Relaxed structures from a DFT study of the 1/2⟨111⟩ screw dislocation in Ta (Im-3m)

They can include metastable forms and reference structures, such as a clean host or a free molecule. Learned potentials proposed many of the starting structures, and made any amorphous part.

A clean dipole's atoms and cell (Ta231), relaxed in PBEsol:
231
Lattice="28.1666 -25.5539 1.4195 28.1666 25.5539 -1.4196 0 0 2.8422" pbc="T T T"
Ta 28.816 22.06 -1.086
Ta 15.42 12.776 -0.583
Ta 39.562 12.777 -0.642
Ta 35.523 10.461 -0.456
Ta 35.522 15.092 -0.455
Ta 19.432 10.45 -0.409
Ta 19.432 15.102 -0.41
Ta 19.44 5.797 -0.304
Ta 23.448 8.127 -0.281
Ta 31.489 8.142 -0.304
Ta 27.463 10.456 -0.293
Ta 23.444 12.776 -0.328
Ta 31.489 12.777 -0.349
Ta 27.463 15.097 -0.292
Ta 23.447 17.425 -0.281
Ta 31.489 17.411 -0.303
Ta 31.496 3.503 -0.168
Ta 27.47 5.812 -0.206
Ta 27.47 19.741 -0.205
Ta 31.495 22.05 -0.164
Ta 19.458 1.145 -0.05
Ta 10.065 3.476 -0.062
Ta 23.461 3.475 -0.14
Ta 46.299 5.83 -0.112
Ta 27.489 1.164 -0.049
Ta 27.489 24.389 -0.046
Ta 42.267 3.509 0.053
Ta 10.065 8.128 0.079
Ta 19.474 -3.511 0.223
Ta 35.546 -3.47 0.232
Ta 15.488 -1.22 0.229
Ta 39.558 -1.144 0.23
Ta 42.258 8.148 0.152
Ta 48.953 -3.473 0.302
Ta 14.09 5.81 0.341
Ta 14.081 10.454 0.307
Ta 4.677 -1.182 0.396
Ta 52.978 -1.156 0.429
Ta 44.943 -1.133 0.403
Ta 38.216 5.835 0.44
Ta 38.215 10.461 0.374
Ta 38.215 15.092 0.374
Ta 15.436 -5.836 0.504
Ta 8.709 1.131 0.542
Ta 48.976 1.18 0.549
Ta 18.096 8.123 0.53
Ta 18.094 12.776 0.479
Ta 34.178 12.777 0.529
Ta 39.572 -10.456 0.638
Ta 39.563 -5.811 0.604
Ta 4.7 3.472 0.642
Ta 34.176 8.144 0.571
Ta 22.107 10.45 0.609
Ta 30.146 10.459 0.632
Ta 26.122 12.776 0.644
Ta 22.106 15.102 0.609
Ta 30.146 15.095 0.633
Ta 34.175 17.409 0.574
Ta 14.095 1.142 0.715
Ta 38.165 1.218 0.716
Ta 18.107 3.468 0.712
Ta 34.178 3.509 0.721
Ta 22.115 5.799 0.709
Ta 30.15 5.82 0.719
Ta 48.988 5.825 0.748
Ta 26.126 8.132 0.689
Ta 26.125 17.421 0.689
Ta 30.149 19.733 0.722
Ta 22.114 19.753 0.707
Ta 11.395 -8.149 0.793
Ta 26.139 3.483 0.816
Ta 44.958 3.522 0.795
Ta 26.139 22.068 0.817
Ta 43.588 -8.13 0.866
Ta 11.386 -3.51 0.891
Ta 22.133 1.146 0.901
Ta 30.168 1.174 0.887
Ta 8.72 5.798 0.898
Ta 43.588 -3.478 1.006
Ta 26.163 -1.166 0.993
Ta 34.195 -1.146 0.995
Ta 44.951 8.144 0.958
Ta 26.183 -19.742 1.15
Ta 7.353 -5.832 1.056
Ta 47.606 -5.8 1.113
Ta 22.156 -3.505 1.112
Ta 30.191 -3.477 1.084
Ta 18.135 -1.187 1.076
Ta 22.164 -17.413 1.247
Ta 30.206 -17.427 1.226
Ta 26.19 -15.098 1.237
Ta 26.19 -10.458 1.237
Ta 22.164 -8.144 1.249
Ta 30.205 -8.129 1.225
Ta 26.183 -5.813 1.151
Ta 34.213 -5.799 1.248
Ta 40.909 1.196 1.182
Ta 12.743 3.531 1.186
Ta 40.911 5.83 1.182
Ta 12.744 8.13 1.185
Ta 40.91 10.461 1.183
Ta 34.213 -19.756 1.251
Ta 22.164 -12.778 1.293
Ta 30.209 -12.778 1.272
Ta 18.131 -5.833 1.312
Ta 51.628 -3.478 1.279
Ta 7.349 -1.186 1.295
Ta 18.131 -15.094 1.399
Ta 34.221 -15.104 1.354
Ta 18.13 -10.463 1.4
Ta 34.221 -10.452 1.354
Ta 38.232 -3.476 1.352
Ta 47.625 -1.147 1.366
Ta 36.869 8.145 1.407
Ta 16.757 10.451 1.382
Ta 36.869 12.777 1.376
Ta 16.756 15.101 1.382
Ta 36.868 17.408 1.409
Ta 38.233 -12.777 1.528
Ta 38.231 -8.129 1.495
Ta 14.099 -3.512 1.477
Ta 3.353 1.147 1.469
Ta 51.652 1.174 1.476
Ta 16.767 5.797 1.474
Ta 32.833 10.46 1.525
Ta 20.768 12.776 1.513
Ta 32.833 15.093 1.527
Ta 14.091 -12.778 1.586
Ta 14.09 -8.15 1.573
Ta 43.656 1.217 1.644
Ta 36.863 3.523 1.567
Ta 47.642 3.509 1.641
Ta 32.832 5.826 1.615
Ta 20.771 8.124 1.564
Ta 28.806 8.137 1.627
Ta 24.783 10.453 1.594
Ta 28.804 12.776 1.584
Ta 24.783 15.1 1.595
Ta 20.771 17.428 1.562
Ta 28.805 17.416 1.629
Ta 32.831 19.728 1.619
Ta 42.247 -10.456 1.726
Ta 11.391 1.144 1.661
Ta 7.38 3.468 1.66
Ta 20.786 3.471 1.728
Ta 24.792 5.805 1.687
Ta 24.791 19.747 1.687
Ta 42.257 -5.812 1.757
Ta 16.777 1.131 1.83
Ta 32.845 1.181 1.813
Ta 28.817 3.493 1.753
Ta 28.841 -24.399 1.935
Ta 46.262 -8.125 1.947
Ta 10.048 -5.835 1.863
Ta 28.841 -1.156 1.935
Ta 24.812 1.154 1.851
Ta 43.604 5.833 1.924
Ta 24.836 -22.061 2.03
Ta 24.836 -3.495 2.033
Ta 20.808 -1.183 1.974
Ta 36.876 -1.133 1.956
Ta 11.396 5.811 2.03
Ta 43.604 10.46 1.993
Ta 28.861 -19.749 2.1
Ta 28.861 -5.806 2.1
Ta 6.01 -3.51 2.145
Ta 32.867 -3.473 2.059
Ta 46.273 -3.47 2.127
Ta 9.997 -1.218 2.142
Ta 42.262 -1.145 2.126
Ta 24.847 -17.417 2.157
Ta 32.882 -17.43 2.225
Ta 28.87 -15.101 2.192
Ta 24.849 -12.778 2.203
Ta 28.869 -10.455 2.192
Ta 24.847 -8.139 2.159
Ta 32.882 -8.126 2.223
Ta 20.821 -5.828 2.171
Ta 16.789 -3.524 2.22
Ta 39.562 8.148 2.213
Ta 20.82 -15.094 2.26
Ta 32.885 -12.778 2.274
Ta 20.82 -10.462 2.261
Ta 36.886 -5.799 2.313
Ta 2 -1.176 2.31
Ta 50.3 -1.149 2.318
Ta 39.554 3.51 2.309
Ta 15.422 8.127 2.291
Ta 36.897 -15.102 2.405
Ta 16.784 -12.778 2.411
Ta 36.896 -10.453 2.404
Ta 16.784 -8.147 2.379
Ta 6.028 1.146 2.421
Ta 54.33 1.164 2.414
Ta 15.421 3.474 2.434
Ta 46.304 1.184 2.492
Ta 50.324 3.502 2.532
Ta 35.521 5.831 2.475
Ta 40.91 -12.778 2.603
Ta 12.743 -10.463 2.603
Ta 40.909 -8.132 2.602
Ta 12.742 -5.831 2.604
Ta 40.91 -3.533 2.601
Ta 12.743 -1.198 2.604
Ta 35.518 1.185 2.71
Ta 44.933 -5.8 2.889
Ta 23.485 -1.176 2.9
Ta 31.52 -1.148 2.886
Ta 27.514 -22.07 2.97
Ta 8.695 -3.523 2.992
Ta 27.514 -3.485 2.971
Ta 31.538 -19.755 3.079
Ta 23.504 -19.734 3.064
Ta 27.528 -17.422 3.098
Ta 27.531 -12.778 3.143
Ta 27.527 -8.133 3.098
Ta 23.503 -5.822 3.067
Ta 31.538 -5.801 3.078
Ta 19.477 -17.41 3.213
Ta 23.507 -15.096 3.154
Ta 31.547 -15.103 3.178
Ta 23.507 -10.46 3.154
Ta 31.546 -10.452 3.177
Ta 19.476 -8.146 3.216
Ta 35.557 -17.431 3.259
Ta 19.475 -12.778 3.258
Ta 35.559 -12.778 3.308
Ta 35.557 -8.124 3.257
Ta 15.437 -10.463 3.413
Ta 39.572 -15.1 3.481
Ta 30.192 -22.077 3.927

A clean dipole's atoms and cell (Ta231), relaxed in PBEsol:
231
Lattice="28.1666 -25.5539 1.3681 28.1666 25.5539 -1.3682 0 0 2.8422" pbc="T T T"
Ta 27.562 22.068 -1.029
Ta 14.166 12.776 -0.681
Ta 18.18 10.451 -0.485
Ta 38.292 12.776 -0.488
Ta 18.179 15.1 -0.479
Ta 22.191 12.776 -0.352
Ta 34.255 5.826 -0.262
Ta 22.195 8.123 -0.309
Ta 26.206 10.453 -0.274
Ta 34.256 10.46 -0.343
Ta 30.227 12.776 -0.28
Ta 26.206 15.099 -0.265
Ta 34.256 15.092 -0.333
Ta 22.194 17.428 -0.294
Ta 22.209 3.471 -0.154
Ta 26.215 5.804 -0.191
Ta 30.229 8.137 -0.245
Ta 30.228 17.415 -0.226
Ta 26.214 19.747 -0.164
Ta 34.255 19.727 -0.232
Ta 18.201 1.131 -0.057
Ta 30.24 3.493 -0.129
Ta 30.239 22.059 -0.09
Ta 26.235 1.154 -0.036
Ta 45.027 5.833 0.048
Ta 22.231 -1.183 0.082
Ta 38.298 -1.133 0.064
Ta 7.434 -3.51 0.247
Ta 47.695 -3.471 0.229
Ta 11.42 -1.219 0.248
Ta 43.683 -1.146 0.232
Ta 12.819 5.811 0.155
Ta 12.828 10.454 0.194
Ta 18.213 -3.524 0.322
Ta 40.985 8.148 0.342
Ta 40.985 12.776 0.336
Ta 38.309 -5.799 0.409
Ta 3.424 -1.176 0.418
Ta 51.723 -1.149 0.425
Ta 40.975 3.51 0.429
Ta 16.845 8.127 0.42
Ta 16.842 12.776 0.395
Ta 18.207 -8.147 0.472
Ta 7.451 1.146 0.533
Ta 36.946 10.461 0.518
Ta 36.945 15.092 0.527
Ta 47.726 1.184 0.606
Ta 16.845 3.474 0.555
Ta 51.747 3.502 0.65
Ta 36.944 5.831 0.598
Ta 20.855 10.45 0.565
Ta 32.912 12.776 0.629
Ta 20.854 15.102 0.572
Ta 14.166 -10.463 0.692
Ta 42.332 -8.132 0.693
Ta 14.166 -5.832 0.701
Ta 42.331 -3.533 0.698
Ta 14.168 -1.198 0.709
Ta 20.863 5.797 0.662
Ta 24.871 8.127 0.689
Ta 32.912 8.142 0.665
Ta 28.886 10.456 0.681
Ta 24.867 12.776 0.65
Ta 28.886 15.097 0.69
Ta 24.87 17.425 0.706
Ta 32.912 17.411 0.684
Ta 36.94 1.185 0.824
Ta 24.884 3.475 0.82
Ta 32.919 3.503 0.792
Ta 7.47 5.798 0.797
Ta 28.893 5.812 0.759
Ta 28.893 19.74 0.786
Ta 10.125 -8.146 0.921
Ta 20.881 1.144 0.905
Ta 28.912 1.164 0.906
Ta 11.489 3.476 0.901
Ta 47.722 5.83 0.854
Ta 24.884 22.076 0.856
Ta 46.355 -5.8 0.985
Ta 24.908 -1.176 1.008
Ta 32.943 -1.148 0.994
Ta 43.688 3.508 1.016
Ta 11.488 8.128 1.05
Ta 28.912 24.388 0.955
Ta 24.927 -19.735 1.136
Ta 10.118 -3.523 1.094
Ta 28.937 -3.485 1.074
Ta 43.681 8.148 1.122
Ta 32.961 -19.755 1.151
Ta 28.951 -17.423 1.174
Ta 24.929 -15.097 1.234
Ta 28.954 -12.778 1.228
Ta 24.929 -10.461 1.244
Ta 28.95 -8.133 1.192
Ta 24.926 -5.822 1.166
Ta 32.96 -5.801 1.176
Ta 20.898 -3.511 1.167
Ta 36.968 -3.47 1.176
Ta 50.375 -3.474 1.247
Ta 16.912 -1.219 1.177
Ta 40.979 -1.144 1.178
Ta 20.9 -17.411 1.289
Ta 36.981 -17.431 1.336
Ta 32.969 -15.103 1.258
Ta 20.898 -12.778 1.343
Ta 32.969 -10.452 1.266
Ta 20.9 -8.146 1.309
Ta 36.979 -8.124 1.35
Ta 6.101 -1.182 1.345
Ta 15.514 5.809 1.308
Ta 15.504 10.454 1.282
Ta 39.638 10.461 1.348
Ta 36.981 -12.778 1.393
Ta 16.86 -5.836 1.444
Ta 54.401 -1.157 1.379
Ta 46.365 -1.133 1.353
Ta 39.639 5.834 1.406
Ta 39.638 15.092 1.356
Ta 16.861 -15.094 1.493
Ta 16.86 -10.463 1.502
Ta 40.984 -5.811 1.541
Ta 10.133 1.131 1.497
Ta 2.097 1.155 1.471
Ta 50.398 1.18 1.505
Ta 19.519 8.122 1.5
Ta 35.599 8.144 1.54
Ta 19.517 12.776 1.457
Ta 35.601 12.776 1.507
Ta 19.518 17.429 1.513
Ta 40.995 -10.456 1.567
Ta 6.123 3.472 1.602
Ta 23.53 10.45 1.583
Ta 31.569 10.459 1.606
Ta 27.545 12.776 1.622
Ta 23.529 15.101 1.591
Ta 31.569 15.095 1.615
Ta 35.599 17.408 1.56
Ta 12.818 -8.15 1.727
Ta 15.519 1.142 1.671
Ta 39.587 1.217 1.673
Ta 19.53 3.468 1.673
Ta 35.601 3.509 1.682
Ta 23.538 5.799 1.674
Ta 31.573 5.82 1.684
Ta 27.549 8.131 1.658
Ta 27.548 17.421 1.675
Ta 31.572 19.733 1.714
Ta 23.537 19.753 1.698
Ta 45.011 -8.13 1.799
Ta 12.81 -3.51 1.834
Ta 31.591 1.174 1.842
Ta 27.562 3.483 1.776
Ta 46.38 3.521 1.756
Ta 27.587 -24.39 1.895
Ta 45.01 -3.478 1.948
Ta 27.586 -1.166 1.943
Ta 35.618 -1.147 1.945
Ta 23.556 1.146 1.856
Ta 10.143 5.798 1.864
Ta 46.374 8.144 1.928
Ta 31.614 -22.078 1.994
Ta 8.777 -5.832 1.996
Ta 31.614 -3.477 2.029
Ta 19.559 -1.187 2.025
Ta 27.606 -19.742 2.063
Ta 31.628 -17.427 2.144
Ta 27.606 -5.814 2.091
Ta 49.029 -5.8 2.052
Ta 23.579 -3.505 2.057
Ta 42.33 1.196 2.14
Ta 42.333 5.829 2.149
Ta 23.587 -17.413 2.166
Ta 27.613 -15.099 2.16
Ta 23.586 -12.778 2.22
Ta 31.632 -12.778 2.199
Ta 27.613 -10.458 2.168
Ta 23.587 -8.144 2.185
Ta 31.627 -8.129 2.161
Ta 35.635 -5.799 2.188
Ta 4.752 -3.504 2.199
Ta 8.773 -1.186 2.244
Ta 14.167 3.531 2.152
Ta 14.167 8.13 2.156
Ta 42.333 10.461 2.158
Ta 19.553 -15.094 2.322
Ta 35.644 -15.104 2.277
Ta 19.553 -10.463 2.331
Ta 35.644 -10.452 2.284
Ta 19.555 -5.833 2.252
Ta 39.654 -3.476 2.294
Ta 49.048 -1.148 2.316
Ta 39.653 -8.129 2.429
Ta 15.523 -3.512 2.42
Ta 4.776 1.147 2.424
Ta 53.075 1.174 2.432
Ta 18.19 5.797 2.44
Ta 38.291 8.145 2.377
Ta 15.514 -12.778 2.513
Ta 39.656 -12.778 2.454
Ta 15.514 -8.15 2.508
Ta 38.286 3.522 2.528
Ta 12.815 1.144 2.618
Ta 45.078 1.217 2.601
Ta 8.803 3.468 2.62
Ta 49.065 3.508 2.602
Ta 43.67 -10.456 2.656
Ta 43.679 -5.813 2.694
Ta 11.472 -5.835 2.802
Ta 34.268 1.181 2.768
Ta 26.259 -22.061 2.939
Ta 30.264 -1.156 2.885
Ta 30.284 -19.749 3.013
Ta 30.283 -5.806 3.04
Ta 26.259 -3.495 2.978
Ta 34.289 -3.473 3.004
Ta 22.244 -19.729 3.082
Ta 26.27 -17.417 3.076
Ta 34.305 -17.43 3.143
Ta 30.293 -15.101 3.115
Ta 26.272 -12.778 3.13
Ta 30.292 -10.455 3.123
Ta 26.27 -8.139 3.095
Ta 22.244 -5.828 3.111
Ta 22.243 -15.094 3.183
Ta 34.307 -12.778 3.201
Ta 22.243 -10.462 3.192
Ta 34.304 -8.126 3.158
Ta 38.32 -15.102 3.328
Ta 18.206 -12.779 3.338
Ta 38.319 -10.453 3.335
Ta 28.937 -22.07 3.878
